Relaxed structures: I-42d CuGaTe2(110) on P-3m1 CaMg2Sb2(10-11)

3 cells of CuGaTe2(110) on 4 of CaMg2Sb2(10-11), with [1-10] along [2-1-1-3]; the film is strained by +4.7% and −0.4% in the plane and −0.9% along its normal. The learned potential PET-MAD placed the film on the substrate, for up to three pairs of terminations. DFT then relaxed up to 6 Å on each side of the interface, with the rest of the substrate held and the rest of the film rigid, and the same atoms of each slab alone.

The interface (28 Ca, 33 Cu, 33 Ga, 56 Mg, 56 Sb and 66 Te atoms), relaxed in r2SCAN+rVV10:
272
Lattice="2.3259 8.547 0 -16.2813 8.547 0 0 0 60.48" pbc="T T F"
Mg -0.001 2.035 6.977
Mg -11.631 10.582 6.977
Mg -6.979 10.582 6.977
Mg -2.327 10.582 6.977
Sb -2.327 3.494 7.343
Sb -13.957 12.041 7.343
Sb -9.305 12.041 7.343
Sb -4.653 12.041 7.343
Ca -9.305 5.756 7.819
Ca -4.653 5.756 7.819
Ca -0.001 5.756 7.819
Ca -11.631 14.303 7.819
Sb -11.631 7.971 7.913
Sb -6.979 7.971 7.913
Sb -2.327 7.971 7.913
Sb -13.957 16.518 7.913
Mg -13.956 9.363 8.784
Mg -9.305 9.363 8.784
Mg -4.653 9.363 8.784
Mg -0.001 9.363 8.784
Mg -6.976 3.855 10.182
Mg -2.324 3.855 10.182
Mg -13.953 12.402 10.182
Mg -9.301 12.402 10.182
Sb -9.304 5.334 10.957
Sb -4.652 5.334 10.957
Sb 0 5.334 10.957
Sb -11.63 13.881 10.957
Ca -11.629 7.624 11.221
Ca -6.977 7.624 11.221
Ca -2.325 7.624 11.221
Ca -13.955 16.171 11.221
Sb -2.326 1.319 11.569
Sb -13.955 9.866 11.569
Sb -9.304 9.866 11.569
Sb -4.652 9.866 11.569
Mg -4.652 2.77 12.317
Mg 0 2.77 12.317
Mg -11.63 11.317 12.317
Mg -6.978 11.317 12.317
Mg -9.304 5.781 13.753
Mg -4.652 5.781 13.753
Mg 0 5.781 13.753
Mg -11.63 14.328 13.753
Sb -11.63 7.232 14.5
Sb -6.978 7.232 14.5
Sb -2.326 7.232 14.5
Sb -13.955 15.779 14.5
Ca -13.955 9.498 14.811
Ca -9.304 9.498 14.811
Ca -4.652 9.498 14.811
Ca 0 9.498 14.811
Sb -4.652 3.218 15.122
Sb 0 3.218 15.122
Sb -11.63 11.765 15.122
Sb -6.978 11.765 15.122
Mg -6.978 4.669 15.87
Mg -2.326 4.669 15.87
Mg -13.955 13.216 15.87
Mg -9.304 13.216 15.87
Mg -11.63 7.68 17.306
Mg -6.978 7.68 17.306
Mg -2.326 7.68 17.306
Mg -13.955 16.227 17.306
Sb -13.955 9.131 18.053
Sb -9.304 9.131 18.053
Sb -4.652 9.131 18.053
Sb 0 9.131 18.053
Ca -4.652 2.85 18.364
Ca 0 2.85 18.364
Ca -11.63 11.397 18.364
Ca -6.978 11.397 18.364
Sb -6.978 5.117 18.675
Sb -2.326 5.117 18.675
Sb -13.955 13.664 18.675
Sb -9.304 13.664 18.675
Mg -9.304 6.568 19.422
Mg -4.652 6.568 19.422
Mg 0 6.568 19.422
Mg -11.63 15.115 19.422
Mg -13.955 9.579 20.859
Mg -9.304 9.579 20.859
Mg -4.652 9.579 20.859
Mg 0 9.579 20.859
Sb -4.652 2.482 21.606
Sb 0 2.482 21.606
Sb -11.63 11.029 21.606
Sb -6.978 11.029 21.606
Ca -6.978 4.749 21.917
Ca -2.326 4.749 21.917
Ca -13.955 13.296 21.917
Ca -9.304 13.296 21.917
Sb -9.304 7.016 22.228
Sb -4.652 7.016 22.228
Sb 0 7.016 22.228
Sb -11.63 15.563 22.228
Mg -11.63 8.467 22.976
Mg -6.978 8.467 22.976
Mg -2.326 8.467 22.976
Mg -13.955 17.014 22.976
Mg -4.652 2.931 24.412
Mg 0 2.93 24.412
Mg -11.63 11.477 24.412
Mg -6.978 11.477 24.412
Sb -2.372 4.418 25.13
Sb -13.962 12.945 25.056
Sb -9.285 12.905 25.205
Sb -6.952 4.382 25.258
Ca -0.01 6.622 25.436
Ca -4.686 6.654 25.382
Ca -11.605 15.196 25.392
Ca -9.291 6.65 25.552
Sb 0.035 0.352 25.701
Sb -2.364 8.829 25.768
Sb -11.611 8.945 25.816
Sb -6.966 8.934 25.85
Mg -2.336 1.742 26.259
Mg -13.958 10.408 26.496
Mg -4.595 10.344 26.571
Mg -9.323 10.39 26.6
Mg -13.978 13.476 27.822
Mg -2.362 4.758 27.976
Mg -9.274 13.576 28.002
Mg -6.919 4.864 28.129
Sb -11.653 14.992 28.496
Sb -0.033 6.232 28.635
Sb -9.29 6.411 28.779
Ca -16.248 8.537 28.869
Sb -2.281 2.087 28.955
Ca -7.009 8.567 29.118
Ca -2.242 8.397 29.172
Ca -11.723 8.606 29.155
Sb -14.01 10.939 29.272
Sb -4.645 6.132 29.396
Sb -4.541 10.712 29.383
Sb -9.275 11.019 29.621
Mg -11.797 12.57 29.847
Mg -0.104 3.707 29.963
Mg -6.835 12.476 30.123
Mg -4.384 3.357 30.283
Ga 1.329 8.798 31.763
Ga -5.625 6.049 31.983
Te -1 7.33 32.044
Cu -4.489 10.481 32.055
Te -6.402 8.597 32.237
Ga -10.244 11.213 32.206
Te -2.068 2.974 32.279
Te -12.313 9.578 32.26
Te -11.111 13.838 32.31
Te -7.645 4.353 32.421
Cu -0.441 4.947 32.665
Cu -11.766 7.171 32.662
Te -14.754 12.638 34.128
Te -15.905 8.454 34.237
Te -2.996 9.913 34.15
Cu -13.914 10.108 34.238
Te -4.208 5.781 34.291
Te -9.93 6.898 34.349
Cu -2.199 7.431 34.3
Ga -12.769 14.483 34.319
Ga -7.95 8.744 34.351
Te -8.745 11.264 34.379
Ga -3.404 3.26 34.484
Cu -6.837 13.002 34.467
Te -0.685 7.058 36.338
Te -12.354 9.931 36.315
Te -7.594 4.209 36.428
Ga 0.128 4.5 36.373
Cu -5.674 5.968 36.387
Ga -11.546 7.378 36.407
Cu 1.302 8.748 36.364
Ga -4.481 10.207 36.352
Cu -10.355 11.618 36.376
Te -11.198 14.077 36.442
Te -1.844 2.678 36.509
Te -6.482 8.409 36.498
Te -4.193 5.552 38.449
Te -15.823 8.401 38.449
Te -8.845 11.25 38.449
Cu -3.373 3.085 38.496
Te -9.994 7.059 38.55
Ga -2.193 7.364 38.504
Cu -8.024 8.783 38.496
Te -3.016 9.908 38.55
Ga -13.822 10.213 38.504
Te -14.646 12.757 38.55
Ga -6.845 13.062 38.504
Cu -12.676 14.481 38.496
Te -1.856 2.787 40.553
Cu 0.116 4.508 40.603
Ga -5.681 5.941 40.601
Cu -11.514 7.357 40.603
Te -6.508 8.485 40.553
Ga 1.296 8.79 40.601
Cu -4.536 10.206 40.603
Ga -10.333 11.639 40.601
Te -11.16 14.183 40.553
Te -7.679 4.127 40.653
Te -0.701 6.976 40.653
Te -12.331 9.825 40.653
Ga -3.356 3.091 42.712
Te -10.008 6.977 42.657
Cu -2.21 7.358 42.705
Ga -8.008 8.789 42.712
Te -3.03 9.826 42.657
Cu -13.839 10.207 42.705
Te -14.66 12.675 42.657
Cu -6.861 13.056 42.705
Ga -12.659 14.487 42.712
Te -4.179 5.635 42.758
Te -15.809 8.483 42.758
Te -8.831 11.332 42.758
Te -7.671 4.212 44.761
Ga 0.133 4.516 44.81
Cu -5.699 5.933 44.812
Te -0.693 7.061 44.761
Ga -11.496 7.365 44.81
Cu 1.279 8.782 44.812
Te -12.323 9.91 44.761
Ga -4.519 10.214 44.81
Cu -10.351 11.631 44.812
Te -1.864 2.703 44.862
Te -6.516 8.401 44.862
Te -11.168 14.099 44.862
Cu -3.373 3.085 46.914
Te -4.193 5.552 46.866
Ga -2.193 7.364 46.921
Te -15.823 8.401 46.866
Cu -8.024 8.783 46.914
Ga -13.822 10.213 46.921
Te -8.845 11.25 46.866
Ga -6.845 13.062 46.921
Cu -12.676 14.481 46.914
Te -9.994 7.059 46.967
Te -3.016 9.908 46.967
Te -14.646 12.757 46.967
Te -1.867 2.78 48.965
Cu 0.106 4.497 49.036
Ga -5.666 5.946 49.023
Cu -11.524 7.346 49.036
Te -6.519 8.478 48.965
Ga 1.311 8.795 49.023
Cu -4.546 10.194 49.036
Ga -10.318 11.643 49.023
Te -11.171 14.176 48.965
Te -7.668 4.131 49.077
Te -0.69 6.98 49.077
Te -12.32 9.829 49.077
Ga -3.404 3.077 51.115
Te -9.971 6.897 51.063
Ga -8.056 8.775 51.115
Te -2.993 9.746 51.063
Te -14.623 12.595 51.063
Ga -12.707 14.473 51.115
Te -4.158 5.626 51.167
Te -15.788 8.475 51.167
Te -8.81 11.324 51.167
Cu -2.064 7.255 51.254
Cu -13.694 10.104 51.254
Cu -6.716 12.953 51.254
Ga -0.315 4.737 52.628
Ga -11.944 7.586 52.628
Ga -4.966 10.435 52.628
Cu -6.183 5.954 52.652
Cu 0.794 8.803 52.652
Cu -10.835 11.652 52.652
Te -1.958 2.754 53.276
Te -6.61 8.452 53.276
Te -11.262 14.15 53.276
Te -7.815 4.217 53.511
Te -0.837 7.066 53.511
Te -12.467 9.915 53.511

The strained slab of I-42d CuGaTe2(110) alone (33 Cu, 33 Ga and 66 Te atoms), relaxed in r2SCAN+rVV10:
132
Lattice="2.3259 8.547 0 -16.2813 8.547 0 0 0 35.84" pbc="T T F"
Te -7.795 4.214 7.155
Te -0.818 7.064 7.155
Te -12.447 9.912 7.155
Te -1.923 2.824 7.353
Te -6.575 8.521 7.353
Te -11.226 14.219 7.353
Cu -0.305 4.747 7.993
Ga -6.147 5.98 7.972
Cu -11.935 7.596 7.992
Ga 0.83 8.829 7.972
Cu -4.957 10.444 7.992
Ga -10.798 11.678 7.972
Cu -2.054 7.376 9.389
Cu -13.683 10.225 9.389
Cu -6.705 13.074 9.39
Ga -3.389 3.132 9.518
Te -9.986 6.972 9.474
Ga -8.041 8.83 9.518
Te -3.008 9.821 9.474
Te -14.638 12.67 9.474
Ga -12.693 14.528 9.518
Te -4.11 5.7 9.564
Te -15.739 8.549 9.564
Te -8.761 11.398 9.564
Te -7.65 4.221 11.552
Ga 0.137 4.522 11.613
Cu -5.689 5.963 11.597
Te -0.672 7.07 11.552
Ga -11.493 7.371 11.613
Cu 1.288 8.812 11.597
Te -12.302 9.919 11.552
Ga -4.514 10.22 11.613
Cu -10.341 11.662 11.597
Te -1.873 2.724 11.662
Te -6.525 8.422 11.663
Te -11.177 14.12 11.662
Cu -3.365 3.102 13.711
Te -4.186 5.569 13.664
Ga -2.185 7.381 13.718
Te -15.815 8.418 13.664
Cu -8.017 8.8 13.711
Ga -13.815 10.23 13.718
Te -8.837 11.267 13.664
Ga -6.837 13.079 13.718
Cu -12.668 14.498 13.711
Te -9.986 7.076 13.764
Te -3.009 9.925 13.764
Te -14.638 12.774 13.764
Te -1.849 2.804 15.767
Cu 0.124 4.525 15.818
Ga -5.674 5.958 15.816
Cu -11.506 7.374 15.818
Te -6.5 8.502 15.767
Ga 1.304 8.807 15.816
Cu -4.528 10.223 15.818
Ga -10.326 11.656 15.816
Te -11.152 14.2 15.767
Te -7.671 4.144 15.868
Te -0.694 6.993 15.868
Te -12.323 9.842 15.868
Ga -3.348 3.108 17.927
Te -10 6.994 17.872
Cu -2.202 7.375 17.92
Ga -8 8.806 17.927
Te -3.023 9.843 17.872
Cu -13.831 10.224 17.92
Te -14.652 12.692 17.872
Cu -6.854 13.073 17.92
Ga -12.652 14.504 17.927
Te -4.171 5.651 17.973
Te -15.801 8.5 17.973
Te -8.823 11.349 17.973
Te -7.663 4.229 19.976
Ga 0.141 4.533 20.025
Cu -5.691 5.95 20.026
Te -0.686 7.078 19.976
Ga -11.489 7.382 20.025
Cu 1.286 8.799 20.026
Te -12.315 9.927 19.976
Ga -4.511 10.231 20.025
Cu -10.343 11.648 20.026
Te -1.857 2.72 20.077
Te -6.508 8.418 20.077
Te -11.16 14.116 20.077
Cu -3.365 3.102 22.128
Te -4.186 5.569 22.081
Ga -2.185 7.381 22.136
Te -15.815 8.418 22.081
Cu -8.017 8.8 22.128
Ga -13.815 10.23 22.136
Te -8.837 11.267 22.081
Ga -6.837 13.079 22.136
Cu -12.668 14.498 22.128
Te -9.986 7.076 22.182
Te -3.009 9.925 22.182
Te -14.638 12.774 22.182
Te -1.859 2.797 24.179
Ga -5.659 5.963 24.238
Te -6.511 8.495 24.179
Ga 1.319 8.812 24.238
Ga -10.31 11.66 24.238
Te -11.163 14.193 24.179
Te -7.66 4.148 24.292
Cu 0.113 4.513 24.251
Te -0.683 6.997 24.292
Cu -11.516 7.362 24.251
Te -12.312 9.846 24.292
Cu -4.538 10.211 24.251
Ga -3.396 3.094 26.33
Te -9.963 6.914 26.278
Ga -8.048 8.792 26.33
Te -2.985 9.763 26.278
Te -14.615 12.612 26.278
Ga -12.7 14.49 26.33
Te -4.151 5.643 26.382
Te -15.78 8.492 26.382
Te -8.802 11.341 26.382
Cu -2.056 7.272 26.469
Cu -13.686 10.121 26.469
Cu -6.708 12.97 26.469
Ga -0.307 4.754 27.843
Ga -11.936 7.603 27.843
Ga -4.959 10.452 27.843
Cu -6.176 5.971 27.866
Cu 0.802 8.82 27.866
Cu -10.827 11.669 27.866
Te -1.951 2.771 28.491
Te -6.602 8.469 28.491
Te -11.254 14.167 28.491
Te -7.807 4.234 28.725
Te -0.83 7.082 28.725
Te -12.459 9.931 28.725
